Relaxed structures: Sb(0001) on CeO2(110) (fluorite structure)

The metal film is strained to fit the substrate, and the learned potential PET-MAD placed it. DFT then relaxed the substrate's upper half and the film's two nearest planes, with the rest of the film rigid.

The substrate's slab alone (30 Ce and 60 O atoms), relaxed in r2SCAN+rVV10:
90
Lattice="7.6665 0 0 0 16.2631 0 0 0 31.1347" pbc="T T F"
O 0.002 1.43 5.5
O 3.835 1.43 5.5
O 0 3.998 5.503
O 3.833 3.998 5.503
O 0.002 6.851 5.5
O 3.835 6.851 5.5
O 0 9.419 5.503
O 3.833 9.419 5.503
O 0.002 12.272 5.5
O 3.835 12.272 5.5
O 0 14.84 5.503
O 3.833 14.84 5.503
Ce 1.916 2.711 5.626
Ce 5.749 2.711 5.626
Ce 1.916 8.132 5.626
Ce 5.749 8.132 5.626
Ce 1.916 13.553 5.626
Ce 5.749 13.553 5.626
Ce 0.001 0 7.311
Ce 3.834 0 7.311
Ce 0.001 5.421 7.311
Ce 3.834 5.421 7.311
Ce 0.001 10.842 7.311
Ce 3.834 10.842 7.311
O 1.917 1.362 7.381
O 5.75 1.362 7.381
O 1.917 4.057 7.382
O 5.75 4.057 7.382
O 1.917 6.783 7.381
O 5.75 6.783 7.381
O 1.917 9.478 7.382
O 5.75 9.478 7.382
O 1.917 12.204 7.381
O 5.75 12.204 7.381
O 1.917 14.899 7.382
O 5.75 14.899 7.382
O 0 1.355 9.305
O 3.833 1.355 9.305
Ce 1.917 2.711 9.304
Ce 5.75 2.711 9.304
O 0 4.066 9.305
O 3.833 4.066 9.305
O 0 6.776 9.305
O 3.833 6.776 9.305
Ce 1.917 8.132 9.304
Ce 5.75 8.132 9.304
O 0 9.487 9.305
O 3.833 9.487 9.305
O 0 12.197 9.305
O 3.833 12.197 9.305
Ce 1.917 13.553 9.304
Ce 5.75 13.553 9.304
O 0 14.908 9.305
O 3.833 14.908 9.305
O 1.917 1.363 11.227
O 5.75 1.363 11.227
O 1.917 4.058 11.227
O 5.75 4.058 11.227
O 1.917 6.784 11.227
O 5.75 6.784 11.227
O 1.917 9.479 11.227
O 5.75 9.479 11.227
O 1.917 12.205 11.227
O 5.75 12.205 11.227
O 1.917 14.9 11.227
O 5.75 14.9 11.227
Ce 0 0 11.298
Ce 3.833 0 11.298
Ce 0 5.421 11.298
Ce 3.833 5.421 11.298
Ce 0 10.842 11.298
Ce 3.833 10.842 11.298
Ce 1.922 2.71 12.982
Ce 5.755 2.71 12.982
Ce 1.922 8.131 12.982
Ce 5.755 8.131 12.982
Ce 1.922 13.552 12.982
Ce 5.755 13.552 12.982
O 0 1.425 13.107
O 3.833 1.425 13.107
O 3.832 3.993 13.107
O 7.665 3.993 13.107
O 0 6.846 13.107
O 3.833 6.846 13.107
O 3.832 9.414 13.107
O 7.665 9.414 13.107
O 0 12.267 13.107
O 3.833 12.267 13.107
O 3.832 14.835 13.107
O 7.665 14.835 13.107

The strained film alone (48 Sb atoms), relaxed in r2SCAN+rVV10:
48
Lattice="7.6665 0 0 0 16.2631 0 0 0 31.1347" pbc="T T F"
Sb 5.074 2.019 15.083
Sb 1.24 4.052 15.083
Sb 5.074 6.085 15.083
Sb 1.24 8.118 15.083
Sb 5.074 10.15 15.083
Sb 1.24 12.183 15.083
Sb 5.074 14.216 15.083
Sb 1.24 16.249 15.083
Sb 2.558 2.019 16.62
Sb 6.392 4.052 16.62
Sb 2.558 6.085 16.62
Sb 6.392 8.118 16.62
Sb 2.558 10.151 16.62
Sb 6.392 12.183 16.62
Sb 2.558 14.216 16.62
Sb 6.392 16.249 16.62
Sb 0.217 2.021 19.023
Sb 4.05 4.054 19.023
Sb 0.217 6.087 19.023
Sb 4.05 8.12 19.023
Sb 0.217 10.153 19.023
Sb 4.05 12.186 19.023
Sb 0.217 14.219 19.023
Sb 4.05 16.251 19.023
Sb 5.328 2.021 20.533
Sb 1.495 4.054 20.533
Sb 5.328 6.087 20.533
Sb 1.495 8.12 20.533
Sb 5.328 10.153 20.533
Sb 1.495 12.186 20.533
Sb 5.328 14.219 20.533
Sb 1.495 16.251 20.533
Sb 2.773 2.021 22.805
Sb 6.606 4.054 22.805
Sb 2.773 6.087 22.805
Sb 6.606 8.12 22.805
Sb 2.773 10.153 22.805
Sb 6.606 12.186 22.805
Sb 2.773 14.219 22.805
Sb 6.606 16.252 22.805
Sb 0.217 2.021 24.315
Sb 4.05 4.054 24.315
Sb 0.217 6.087 24.315
Sb 4.05 8.12 24.315
Sb 0.217 10.153 24.315
Sb 4.05 12.186 24.315
Sb 0.217 14.219 24.315
Sb 4.05 16.251 24.315
